Relaxed surfaces of BaMnB2O5 (P21/c)

Miller indices refer to the conventional cell with roughly a = 8.2 Å, b = 8.6 Å, c = 6.5 Å, beta = 92.3°. A slab's termination, or an adsorbate's site, needn't be the most stable one. Unless it was free, the lattice is the bulk crystal's, which may come from another functional.

A (11-1) slab with H added as an adsorbate (16 B, 8 Ba, 1 H, 8 Mn and 40 O atoms, net moment 1 μB), relaxed in r2SCAN with the first 37 atoms held:
73
Lattice="10.2866 0 0 -3.8765 10.1164 0 0 0 24.8093" pbc="T T F"
Ba 3.882 1.607 6.919
O 6.107 0.279 7.158
O -0.708 9.157 7.232
O 5.112 4.115 7.275
Ba 1.67 7.914 7.458
B 3.866 4.542 7.661
O 2.799 3.74 7.775
O 3.651 5.925 7.985
B -1.735 9.427 8.037
O -2.942 8.768 8.146
Mn 5.521 9.703 8.199
B 6.521 0.834 8.306
Mn 6.697 4.754 8.265
O 4.289 8.115 8.489
B 4.591 6.789 8.571
O -1.969 5.799 8.744
O 7.773 0.765 8.82
O 2.307 0.457 8.907
O 0.044 1.209 8.979
O 5.511 1.507 9.086
B -0.767 5.371 9.208
O 5.667 6.283 9.223
O 0.288 6.349 9.313
B 1.229 1.082 9.606
O -0.444 4.122 9.558
Mn 8.745 2.434 9.706
Mn 7.404 7.461 9.749
O 6.814 3.392 9.822
B 5.629 2.7 9.866
B 0.173 7.568 10.03
O 1.233 8.408 9.981
Ba 2.087 4.278 10.328
O 4.559 3.064 10.591
O -1.008 7.852 10.669
O 1.507 1.547 10.849
Ba 3.781 8.999 11.107
Ba 3.972 0.438 11.203
O 6.245 7.896 11.455
O 8.76 1.572 11.633
O 3.208 6.369 11.71
Ba 5.666 5.168 11.959
O 6.517 1.039 12.329
B 7.585 1.868 12.278
B 2.127 6.717 12.431
Mn 0.342 1.953 12.542
O 0.952 6.013 12.457
Mn -0.967 6.991 12.615
O 8.187 5.32 12.699
B 6.522 8.342 12.705
O 7.488 3.088 12.995
B 8.527 4.084 13.052
O 1.999 3.197 13.173
O 2.229 7.917 13.209
O -2.582 8.208 13.333
O -0.021 8.699 13.448
O 5.44 8.958 13.409
O -0.528 3.665 13.465
B 3.115 2.666 13.746
O 3.41 1.343 13.787
B 1.224 8.609 13.974
Mn 0.984 4.687 14.088
Mn -1.659 9.837 14.099
O 0.393 0.661 14.153
O 4.089 3.521 14.282
B 5.598 10.114 14.265
O 4.923 5.709 14.52
B 3.863 4.9 14.574
Ba 6.075 1.534 14.843
O 2.595 5.331 14.884
O 8.443 0.276 15.062
H 0.07 5.499 15.131
O 1.636 9.18 15.116
Ba 3.833 7.835 15.387

A (11-1) slab (16 B, 8 Ba, 8 Mn and 40 O atoms), relaxed in r2SCAN with the first 37 atoms held:
72
Lattice="10.2866 0 0 -3.8765 10.1164 0 0 0 24.8093" pbc="T T F"
Ba 3.882 1.607 6.919
O 6.107 0.279 7.158
O -0.708 9.157 7.232
O 5.112 4.115 7.275
Ba 1.67 7.914 7.458
B 3.866 4.542 7.661
O 2.799 3.74 7.775
O 3.651 5.925 7.985
B -1.735 9.427 8.037
O -2.942 8.768 8.146
Mn 5.521 9.703 8.199
B 6.521 0.834 8.306
Mn 6.697 4.754 8.265
O 4.289 8.115 8.489
B 4.591 6.789 8.571
O -1.969 5.799 8.744
O 7.773 0.765 8.82
O 2.307 0.457 8.907
O 0.044 1.209 8.979
O 5.511 1.507 9.086
B -0.767 5.371 9.208
O 5.667 6.283 9.223
O 0.288 6.349 9.313
B 1.229 1.082 9.606
O -0.444 4.122 9.558
Mn 8.745 2.434 9.706
Mn 7.404 7.461 9.749
O 6.814 3.392 9.822
B 5.629 2.7 9.866
B 0.173 7.568 10.03
O 1.233 8.408 9.981
Ba 2.087 4.278 10.328
O 4.559 3.064 10.591
O -1.008 7.852 10.669
O 1.507 1.547 10.849
Ba 3.781 8.999 11.107
Ba 3.972 0.438 11.203
O 6.245 7.888 11.461
O 8.761 1.585 11.639
O 3.197 6.372 11.717
Ba 5.666 5.156 11.983
O 6.52 1.029 12.328
B 7.58 1.868 12.28
B 2.127 6.734 12.443
O 0.943 6.042 12.489
Mn 0.348 1.973 12.56
Mn -0.992 7.003 12.603
B 6.523 8.352 12.705
O 8.196 5.317 12.755
O 7.465 3.088 12.996
O 2.086 3.154 13.086
B 8.52 4.067 13.102
O 2.243 7.926 13.224
O -2.578 8.225 13.331
O 5.445 8.974 13.404
O -0.019 8.671 13.487
O -0.564 3.636 13.562
B 3.161 2.644 13.735
O 3.463 1.318 13.814
Mn 1.056 4.681 14.047
B 1.232 8.599 14.003
Mn -1.643 9.847 14.109
O 0.409 0.666 14.161
B 9.488 0.006 14.272
O 4.1 3.507 14.327
O 4.955 5.69 14.541
B 3.887 4.889 14.653
Ba 6.086 1.517 14.85
O 2.642 5.321 15.036
O 8.462 0.277 15.078
O 1.645 9.154 15.151
Ba 3.871 7.821 15.391

A (11-1) slab (16 B, 8 Ba, 8 Mn and 40 O atoms), relaxed in HSE06+D4 with the first 37 atoms held:
72
Lattice="10.2866 0 0 -3.8765 10.1164 0 0 0 24.8093" pbc="T T F"
Ba 3.882 1.607 6.919
O 6.107 0.279 7.158
O -0.708 9.157 7.232
O 5.112 4.115 7.275
Ba 1.67 7.914 7.458
B 3.866 4.542 7.661
O 2.799 3.74 7.775
O 3.651 5.925 7.985
B -1.735 9.427 8.037
O -2.942 8.768 8.146
Mn 5.521 9.703 8.199
B 6.521 0.834 8.306
Mn 6.697 4.754 8.265
O 4.289 8.115 8.489
B 4.591 6.789 8.571
O -1.969 5.799 8.744
O 7.773 0.765 8.82
O 2.307 0.457 8.907
O 0.044 1.209 8.979
O 5.511 1.507 9.086
B -0.767 5.371 9.208
O 5.667 6.283 9.223
O 0.288 6.349 9.313
B 1.229 1.082 9.606
O -0.444 4.122 9.558
Mn 8.745 2.434 9.706
Mn 7.404 7.461 9.749
O 6.814 3.392 9.822
B 5.629 2.7 9.866
B 0.173 7.568 10.03
O 1.233 8.408 9.981
Ba 2.087 4.278 10.328
O 4.559 3.064 10.591
O -1.008 7.852 10.669
O 1.507 1.547 10.849
Ba 3.781 8.999 11.107
Ba 3.972 0.438 11.203
O 6.234 7.894 11.452
O 8.743 1.567 11.631
O 3.174 6.37 11.679
Ba 5.654 5.158 11.953
O 6.512 1.014 12.317
B 7.565 1.856 12.262
B 2.112 6.731 12.409
O 0.934 6.038 12.464
Mn 0.328 1.968 12.554
Mn -1.01 6.988 12.583
O 8.172 5.297 12.718
B 6.514 8.347 12.694
O 7.445 3.075 12.967
O 2.073 3.139 13.079
B 8.495 4.052 13.073
O 2.235 7.914 13.195
O -2.591 8.212 13.317
O 5.44 8.964 13.393
O -0.595 3.631 13.544
O -0.023 8.653 13.473
B 3.147 2.635 13.729
O 3.456 1.314 13.799
Mn 1.047 4.674 14.011
B 1.23 8.584 13.972
Mn -1.65 9.835 14.087
O 0.394 0.65 14.152
O 4.078 3.497 14.323
B 5.606 10.103 14.262
O 4.913 5.687 14.497
B 3.859 4.876 14.642
Ba 6.084 1.503 14.82
O 8.458 0.248 15.07
O 2.625 5.298 15.054
O 1.651 9.144 15.113
Ba 3.854 7.807 15.388

A (11-1) slab with H added as an adsorbate (16 B, 8 Ba, 1 H, 8 Mn and 40 O atoms, net moment 1 μB), relaxed in HSE06+D4 with the first 37 atoms held:
73
Lattice="10.2866 0 0 -3.8765 10.1164 0 0 0 24.8093" pbc="T T F"
Ba 3.882 1.607 6.919
O 6.107 0.279 7.158
O -0.708 9.157 7.232
O 5.112 4.115 7.275
Ba 1.67 7.914 7.458
B 3.866 4.542 7.661
O 2.799 3.74 7.775
O 3.651 5.925 7.985
B -1.735 9.427 8.037
O -2.942 8.768 8.146
Mn 5.521 9.703 8.199
B 6.521 0.834 8.306
Mn 6.697 4.754 8.265
O 4.289 8.115 8.489
B 4.591 6.789 8.571
O -1.969 5.799 8.744
O 7.773 0.765 8.82
O 2.307 0.457 8.907
O 0.044 1.209 8.979
O 5.511 1.507 9.086
B -0.767 5.371 9.208
O 5.667 6.283 9.223
O 0.288 6.349 9.313
B 1.229 1.082 9.606
O -0.444 4.122 9.558
Mn 8.745 2.434 9.706
Mn 7.404 7.461 9.749
O 6.814 3.392 9.822
B 5.629 2.7 9.866
B 0.173 7.568 10.03
O 1.233 8.408 9.981
Ba 2.087 4.278 10.328
O 4.559 3.064 10.591
O -1.008 7.852 10.669
O 1.507 1.547 10.849
Ba 3.781 8.999 11.107
Ba 3.972 0.438 11.203
O 6.234 7.898 11.449
O 8.745 1.556 11.624
O 3.194 6.365 11.672
Ba 5.653 5.166 11.933
O 6.511 1.028 12.314
B 7.574 1.858 12.26
O 0.953 5.996 12.43
B 2.119 6.706 12.397
Mn 0.324 1.945 12.534
Mn -0.978 6.973 12.603
O 8.164 5.299 12.65
B 6.514 8.335 12.696
O 7.475 3.075 12.972
B 8.507 4.072 13.021
O 1.984 3.189 13.17
O 2.223 7.898 13.179
O -2.594 8.194 13.321
O -0.551 3.667 13.445
O -0.021 8.689 13.422
O 5.435 8.947 13.397
B 3.1 2.657 13.731
O 3.399 1.338 13.758
B 1.223 8.595 13.936
O 0.378 0.646 14.141
Mn 0.967 4.67 14.065
Mn -1.664 9.823 14.076
O 4.069 3.507 14.269
B 5.591 10.096 14.252
O 4.874 5.702 14.483
B 3.829 4.881 14.557
Ba 6.071 1.515 14.798
O 2.565 5.298 14.887
O 8.436 0.251 15.049
H 0.054 5.518 15.079
O 1.641 9.171 15.071
Ba 3.818 7.824 15.371

A (11-1) slab with H added as an adsorbate (16 B, 8 Ba, 1 H, 8 Mn and 40 O atoms, net moment 1 μB), relaxed in r2SCAN+U with the first 24 atoms held:
73
Lattice="10.3043 0 0 -3.8792 10.1315 0 0 0 24.826" pbc="T T F"
Ba 3.88 1.596 6.929
O 6.108 0.265 7.167
O -0.71 9.158 7.242
O 5.098 4.103 7.252
Ba 1.667 7.913 7.467
B 3.86 4.531 7.658
O 2.793 3.729 7.787
O 3.649 5.914 7.99
B -1.743 9.428 8.04
O -2.948 8.769 8.142
Mn 5.517 9.707 8.193
B 6.519 0.817 8.319
Mn 6.692 4.742 8.274
O 4.282 8.107 8.494
B 4.586 6.781 8.576
O -1.965 5.79 8.74
O 7.769 0.746 8.835
O 2.3 0.445 8.91
O 0.04 1.205 8.977
O 5.508 1.489 9.097
B -0.766 5.364 9.216
O 5.664 6.278 9.228
O 0.29 6.344 9.323
O -0.444 4.118 9.577
B 1.229 1.092 9.598
Mn 8.759 2.412 9.737
O 6.798 3.38 9.84
Mn -2.862 7.473 9.761
B 5.617 2.67 9.878
O 1.252 8.39 10.011
B 0.187 7.556 10.057
Ba 2.08 4.279 10.34
O 4.548 3.043 10.6
O -0.991 7.831 10.703
O 1.511 1.589 10.827
Ba 3.797 9.005 11.152
Ba 3.936 0.392 11.263
O 6.261 7.863 11.483
O 8.738 1.561 11.666
Ba 5.709 5.143 11.796
O 3.271 6.326 11.804
B 7.566 1.846 12.32
O 6.505 1.008 12.37
O 0.986 6.04 12.507
B 2.182 6.714 12.497
Mn 0.356 1.969 12.569
Mn -0.982 6.999 12.684
B 6.56 8.335 12.729
O 8.114 5.328 12.911
O 7.448 3.074 13.031
O 2.125 3.172 13.135
B 8.495 4.061 13.152
O 2.301 7.901 13.275
O -2.553 8.233 13.33
O 5.472 8.927 13.448
O -0.571 3.645 13.512
O 0.043 8.701 13.475
B 3.206 2.648 13.745
O 3.515 1.346 13.88
B 1.273 8.601 14.017
O 0.393 0.657 14.137
Mn 1.062 4.694 14.079
O 4.213 3.558 14.257
Mn -1.629 9.827 14.272
B 5.633 10.12 14.266
B 3.945 4.82 14.753
Ba 6.091 1.472 14.921
H 5.962 5.196 14.882
O 5.102 5.63 14.919
O 8.456 0.28 15.038
O 2.771 5.362 15.044
O 1.691 9.157 15.168
Ba 3.881 7.97 15.527

A (11-1) slab with H added as an adsorbate (16 B, 8 Ba, 1 H, 8 Mn and 40 O atoms, net moment 1 μB), relaxed in r2SCAN+U with the first 24 atoms held:
73
Lattice="10.3043 0 0 -3.8792 10.1315 0 0 0 24.826" pbc="T T F"
Ba 3.88 1.596 6.929
O 6.108 0.265 7.167
O -0.71 9.158 7.242
O 5.098 4.103 7.252
Ba 1.667 7.913 7.467
B 3.86 4.531 7.658
O 2.793 3.729 7.787
O 3.649 5.914 7.99
B -1.743 9.428 8.04
O -2.948 8.769 8.142
Mn 5.517 9.707 8.193
B 6.519 0.817 8.319
Mn 6.692 4.742 8.274
O 4.282 8.107 8.494
B 4.586 6.781 8.576
O -1.965 5.79 8.74
O 7.769 0.746 8.835
O 2.3 0.445 8.91
O 0.04 1.205 8.977
O 5.508 1.489 9.097
B -0.766 5.364 9.216
O 5.664 6.278 9.228
O 0.29 6.344 9.323
O -0.444 4.118 9.577
B 1.228 1.089 9.603
Mn 8.765 2.41 9.736
O 6.795 3.378 9.831
Mn -2.849 7.467 9.767
B 5.612 2.676 9.868
O 1.241 8.394 10.004
B 0.182 7.55 10.07
Ba 2.05 4.296 10.407
O 4.535 3.045 10.58
O -0.986 7.811 10.733
O 1.514 1.572 10.841
Ba 3.794 9 11.134
Ba 3.964 0.399 11.228
O 6.278 7.885 11.481
O 8.73 1.5 11.639
Ba 5.659 5.15 11.775
O 3.265 6.381 11.806
O 6.49 0.988 12.342
B 7.555 1.825 12.262
O 0.99 6.062 12.509
B 2.169 6.743 12.507
Mn 0.359 2.01 12.566
B 6.567 8.351 12.725
Mn -0.963 6.952 12.753
O 7.423 3.078 12.92
O 8.024 5.352 12.857
B 8.463 4.082 12.992
O 2.078 3.24 13.25
O -0.576 3.698 13.209
O 2.276 7.945 13.282
O -2.549 8.256 13.344
O 5.478 8.949 13.44
O 0.022 8.744 13.481
B 3.192 2.705 13.763
O 3.495 1.387 13.873
B 1.254 8.639 14.026
O 0.406 0.665 14.158
O 4.271 3.572 14.207
Mn -1.617 9.887 14.158
Mn 0.939 4.811 14.254
B 5.637 10.128 14.269
B 4.08 4.861 14.681
H 6.151 5.217 14.715
O 5.281 5.629 14.817
Ba 6.128 1.512 14.863
O 2.948 5.469 14.963
O 8.474 0.282 15.058
O 1.664 9.207 15.177
Ba 3.842 7.928 15.466

A (11-1) slab with H added as an adsorbate (16 B, 8 Ba, 1 H, 8 Mn and 40 O atoms, net moment 1 μB), relaxed in r2SCAN+U with the first 24 atoms held:
73
Lattice="10.3043 0 0 -3.8792 10.1315 0 0 0 24.826" pbc="T T F"
Ba 3.88 1.596 6.929
O 6.108 0.265 7.167
O -0.71 9.158 7.242
O 5.098 4.103 7.252
Ba 1.667 7.913 7.467
B 3.86 4.531 7.658
O 2.793 3.729 7.787
O 3.649 5.914 7.99
B -1.743 9.428 8.04
O -2.948 8.769 8.142
Mn 5.517 9.707 8.193
B 6.519 0.817 8.319
Mn 6.692 4.742 8.274
O 4.282 8.107 8.494
B 4.586 6.781 8.576
O -1.965 5.79 8.74
O 7.769 0.746 8.835
O 2.3 0.445 8.91
O 0.04 1.205 8.977
O 5.508 1.489 9.097
B -0.766 5.364 9.216
O 5.664 6.278 9.228
O 0.29 6.344 9.323
O -0.444 4.118 9.577
B 1.228 1.091 9.594
Mn 8.753 2.419 9.733
O 6.811 3.372 9.832
Mn 7.42 7.453 9.759
B 5.629 2.675 9.887
B 0.178 7.561 10.044
O 1.241 8.399 9.998
Ba 2.102 4.284 10.312
O 4.567 3.034 10.625
O -1.001 7.844 10.686
O 1.514 1.584 10.821
Ba 3.779 8.996 11.121
Ba 3.935 0.403 11.229
O 6.247 7.911 11.509
O 8.751 1.583 11.689
O 3.223 6.342 11.678
Ba 5.69 5.143 11.973
O 6.531 0.998 12.411
B 7.576 1.853 12.351
B 2.177 6.705 12.438
Mn 0.353 2.028 12.522
O 0.979 6.038 12.501
Mn -0.95 7.009 12.649
O 8.234 5.291 12.746
B 6.592 8.349 12.738
O 7.456 3.076 13.065
O 2.057 3.191 13.065
B 8.523 4.055 13.161
O 2.347 7.879 13.232
O -2.528 8.238 13.341
O 0.102 8.678 13.52
O 5.512 8.991 13.508
B 3.142 2.673 13.685
O -0.604 3.616 13.682
O 3.468 1.359 13.767
B 1.371 8.62 13.985
O 0.531 0.692 14.097
Mn 1.043 4.699 14.086
O 4.092 3.557 14.242
B 5.839 10.115 14.247
Mn -1.52 9.797 14.307
O 4.963 5.721 14.497
B 3.892 4.922 14.62
Ba 5.873 1.608 14.866
O 2.671 5.346 15.07
O 1.859 9.238 15.076
O 8.739 0.363 15.197
Ba 3.912 7.74 15.511
H 9.163 1.051 15.73

A (11-1) slab with H added as an adsorbate (16 B, 8 Ba, 1 H, 8 Mn and 40 O atoms, net moment 1 μB), relaxed in r2SCAN+U with the first 24 atoms held:
73
Lattice="10.3043 0 0 -3.8792 10.1315 0 0 0 24.826" pbc="T T F"
Ba 3.88 1.596 6.929
O 6.108 0.265 7.167
O -0.71 9.158 7.242
O 5.098 4.103 7.252
Ba 1.667 7.913 7.467
B 3.86 4.531 7.658
O 2.793 3.729 7.787
O 3.649 5.914 7.99
B -1.743 9.428 8.04
O -2.948 8.769 8.142
Mn 5.517 9.707 8.193
B 6.519 0.817 8.319
Mn 6.692 4.742 8.274
O 4.282 8.107 8.494
B 4.586 6.781 8.576
O -1.965 5.79 8.74
O 7.769 0.746 8.835
O 2.3 0.445 8.91
O 0.04 1.205 8.977
O 5.508 1.489 9.097
B -0.766 5.364 9.216
O 5.664 6.278 9.228
O 0.29 6.344 9.323
O -0.444 4.118 9.577
B 1.23 1.092 9.594
Mn 8.759 2.411 9.724
O 6.8 3.38 9.85
Mn 7.436 7.468 9.752
B 5.617 2.676 9.87
O 1.229 8.4 10.021
B 0.183 7.546 10.073
Ba 2.073 4.271 10.3
O 4.534 3.055 10.568
O -0.992 7.781 10.749
O 1.523 1.593 10.819
Ba 3.821 9.033 11.146
Ba 3.947 0.419 11.262
O 6.302 7.795 11.51
O 8.784 1.648 11.695
O 3.194 6.345 11.7
Ba 5.6 5.131 11.83
O 6.538 1.104 12.363
B 7.617 1.904 12.352
B 2.152 6.749 12.449
O 0.947 6.078 12.544
Mn 0.42 2.002 12.566
B 6.593 8.321 12.735
Mn -0.903 7.102 12.752
O 7.513 3.13 13.127
O 2.18 3.199 13.073
O 2.319 7.933 13.212
O -2.528 8.2 13.367
O 5.521 8.985 13.392
B 8.535 4.005 13.484
O 0.087 8.751 13.527
O -0.482 3.703 13.573
B 3.282 2.684 13.684
O 8.135 5.342 13.72
O 3.538 1.368 13.843
B 1.336 8.607 14.038
O 0.424 0.7 14.13
O 4.3 3.566 14.127
Mn 1.232 4.716 14.1
H 7.243 5.493 14.103
B 9.536 0.039 14.234
Mn -1.612 9.881 14.283
O 5.251 5.698 14.445
B 4.148 4.92 14.551
O 8.468 0.317 14.982
Ba 6.062 1.451 14.954
O 2.928 5.371 14.976
O 1.794 9.096 15.192
Ba 4.042 7.849 15.418

A (11-1) slab with H added as an adsorbate (16 B, 8 Ba, 1 H, 8 Mn and 40 O atoms, net moment 1 μB), relaxed in r2SCAN+U with the first 24 atoms held:
73
Lattice="10.3043 0 0 -3.8792 10.1315 0 0 0 24.826" pbc="T T F"
Ba 3.88 1.596 6.929
O 6.108 0.265 7.167
O -0.71 9.158 7.242
O 5.098 4.103 7.252
Ba 1.667 7.913 7.467
B 3.86 4.531 7.658
O 2.793 3.729 7.787
O 3.649 5.914 7.99
B -1.743 9.428 8.04
O -2.948 8.769 8.142
Mn 5.517 9.707 8.193
B 6.519 0.817 8.319
Mn 6.692 4.742 8.274
O 4.282 8.107 8.494
B 4.586 6.781 8.576
O -1.965 5.79 8.74
O 7.769 0.746 8.835
O 2.3 0.445 8.91
O 0.04 1.205 8.977
O 5.508 1.489 9.097
B -0.766 5.364 9.216
O 5.664 6.278 9.228
O 0.29 6.344 9.323
O -0.444 4.118 9.577
B 1.23 1.096 9.589
Mn 8.752 2.423 9.729
O 6.809 3.373 9.838
Mn 7.426 7.457 9.761
B 5.627 2.671 9.892
B 0.186 7.562 10.042
O 1.253 8.394 10.001
Ba 2.106 4.283 10.309
O 4.567 3.032 10.632
O -0.995 7.85 10.679
O 1.514 1.599 10.813
Ba 3.787 9.008 11.116
Ba 3.902 0.386 11.253
O 6.267 7.919 11.517
O 8.748 1.6 11.69
O 3.241 6.337 11.664
Ba 5.696 5.151 11.966
O 6.533 1.01 12.417
B 7.574 1.873 12.351
B 2.194 6.702 12.422
Mn 0.352 2.05 12.504
O 0.988 6.049 12.48
Mn -0.939 7.046 12.647
B 6.627 8.389 12.732
O 8.23 5.326 12.78
O 7.452 3.098 13.058
O 2.041 3.21 13.065
B 8.515 4.078 13.174
O 2.379 7.867 13.227
O -2.48 8.324 13.314
O 0.139 8.695 13.502
O 5.534 9.001 13.509
O 3.402 1.321 13.734
B 3.087 2.639 13.707
O -0.612 3.637 13.692
B 1.397 8.601 13.981
O 0.529 0.728 14.071
Mn 1.035 4.725 14.078
B 9.732 0.014 14.227
O 4.013 3.484 14.362
O 4.958 5.632 14.515
Mn -1.482 9.723 14.599
B 3.864 4.869 14.667
Ba 5.818 1.564 14.835
O 2.654 5.357 15.088
O 1.883 9.188 15.094
O 8.746 0.38 15.186
Ba 3.955 7.727 15.455
H 9.146 1.117 15.663

A (11-1) slab with H added as an adsorbate (16 B, 8 Ba, 1 H, 8 Mn and 40 O atoms, net moment 1 μB), relaxed in r2SCAN+U with the first 24 atoms held:
73
Lattice="10.3043 0 0 -3.8792 10.1315 0 0 0 24.826" pbc="T T F"
Ba 3.88 1.596 6.929
O 6.108 0.265 7.167
O -0.71 9.158 7.242
O 5.098 4.103 7.252
Ba 1.667 7.913 7.467
B 3.86 4.531 7.658
O 2.793 3.729 7.787
O 3.649 5.914 7.99
B -1.743 9.428 8.04
O -2.948 8.769 8.142
Mn 5.517 9.707 8.193
B 6.519 0.817 8.319
Mn 6.692 4.742 8.274
O 4.282 8.107 8.494
B 4.586 6.781 8.576
O -1.965 5.79 8.74
O 7.769 0.746 8.835
O 2.3 0.445 8.91
O 0.04 1.205 8.977
O 5.508 1.489 9.097
B -0.766 5.364 9.216
O 5.664 6.278 9.228
O 0.29 6.344 9.323
O -0.444 4.118 9.577
B 1.23 1.094 9.591
Mn 8.752 2.422 9.729
O 6.809 3.372 9.836
Mn 7.424 7.456 9.757
B 5.627 2.67 9.894
B 0.185 7.56 10.043
O 1.25 8.394 10.002
Ba 2.108 4.283 10.311
O 4.569 3.03 10.635
O -0.996 7.845 10.68
O 1.513 1.595 10.815
Ba 3.786 9.012 11.119
Ba 3.898 0.381 11.261
O 6.265 7.929 11.508
O 8.753 1.608 11.692
O 3.24 6.34 11.67
Ba 5.699 5.154 11.967
O 6.544 1.013 12.426
B 7.583 1.878 12.359
B 2.196 6.708 12.43
Mn 0.359 2.048 12.513
O 0.99 6.056 12.492
Mn -0.936 7.053 12.656
B 6.638 8.415 12.713
O 8.229 5.335 12.806
O 7.459 3.102 13.072
O 2.059 3.21 13.056
B 8.522 4.086 13.189
O 2.384 7.874 13.233
O -2.456 8.381 13.268
O 0.146 8.698 13.522
O 5.549 9.01 13.51
O 3.421 1.329 13.741
B 3.11 2.647 13.698
O -0.603 3.64 13.696
B 1.405 8.609 13.994
O 0.528 0.747 14.095
Mn 1.05 4.717 14.075
B 9.743 0.011 14.248
O 4.043 3.501 14.33
O 4.974 5.649 14.514
Mn -1.478 9.748 14.601
B 3.882 4.881 14.655
Ba 5.832 1.574 14.843
O 2.67 5.353 15.085
O 1.898 9.199 15.102
O 8.774 0.341 15.237
Ba 3.962 7.725 15.463
H 9.179 1.061 15.736

A (11-1) slab (16 B, 8 Ba, 8 Mn and 40 O atoms), relaxed in r2SCAN+U with the first 24 atoms held:
72
Lattice="10.3043 0 0 -3.8792 10.1315 0 0 0 24.826" pbc="T T F"
Ba 3.88 1.596 6.929
O 6.108 0.265 7.167
O -0.71 9.158 7.242
O 5.098 4.103 7.252
Ba 1.667 7.913 7.467
B 3.86 4.531 7.658
O 2.793 3.729 7.787
O 3.649 5.914 7.99
B -1.743 9.428 8.04
O -2.948 8.769 8.142
Mn 5.517 9.707 8.193
B 6.519 0.817 8.319
Mn 6.692 4.742 8.274
O 4.282 8.107 8.494
B 4.586 6.781 8.576
O -1.965 5.79 8.74
O 7.769 0.746 8.835
O 2.3 0.445 8.91
O 0.04 1.205 8.977
O 5.508 1.489 9.097
B -0.766 5.364 9.216
O 5.664 6.278 9.228
O 0.29 6.344 9.323
O -0.444 4.118 9.577
B 1.221 1.069 9.608
Mn 8.756 2.417 9.729
O 6.811 3.372 9.834
Mn 7.412 7.449 9.754
B 5.628 2.68 9.882
B 0.173 7.564 10.038
O 1.234 8.404 9.992
Ba 2.089 4.265 10.335
O 4.558 3.042 10.608
O -1.007 7.85 10.676
O 1.496 1.527 10.854
Ba 3.783 8.983 11.126
Ba 3.965 0.417 11.215
O 6.251 7.87 11.486
O 8.756 1.547 11.663
O 3.19 6.358 11.73
Ba 5.661 5.136 12.006
O 6.514 0.995 12.348
B 7.576 1.833 12.302
O 0.938 6.028 12.505
B 2.121 6.72 12.457
Mn 0.337 1.951 12.586
Mn -1.008 6.983 12.612
B 6.529 8.33 12.732
O 8.193 5.282 12.773
O 7.46 3.054 13.016
O 2.087 3.124 13.106
B 8.516 4.033 13.127
O 2.242 7.911 13.24
O -2.593 8.197 13.36
O 5.45 8.956 13.43
O -0.02 8.656 13.505
O -0.59 3.606 13.6
O 3.469 1.296 13.841
B 3.163 2.621 13.76
B 1.231 8.584 14.019
Mn 1.056 4.658 14.065
Mn -1.646 9.826 14.144
O 0.395 0.631 14.198
B 5.615 10.105 14.3
O 4.099 3.488 14.351
O 4.953 5.674 14.549
B 3.887 4.872 14.681
Ba 6.082 1.489 14.872
O 8.46 0.244 15.097
O 2.649 5.298 15.087
O 1.643 9.137 15.169
Ba 3.87 7.807 15.413
